Relaxed surfaces of NV2Au3 (P-3m1)

Miller indices refer to the conventional cell with roughly a = 2.9 Å, c = 11.4 Å. A slab's termination, or an adsorbate's site, needn't be the most stable one. Unless it was free, the lattice is the bulk crystal's, which may come from another functional.

A (0001) slab (6 Au, 2 N and 4 V atoms, net moment 0.3 μB), relaxed in r2SCAN with the first 6 atoms held:
12
Lattice="2.9652 0 0 -1.4826 2.5679 0 0 0 34.4746" pbc="T T F"
Au 1.483 0.856 13.666
Au 0 0 16.047
Au 0 1.712 18.428
V 1.483 0.856 20.593
N 0 0 21.621
V 0 1.712 22.649
Au 0 1.712 7.295
V 1.483 0.856 9.45
N 0 0 10.468
V 0 1.712 11.512
Au 1.483 0.856 24.798
Au 0 0 27.167
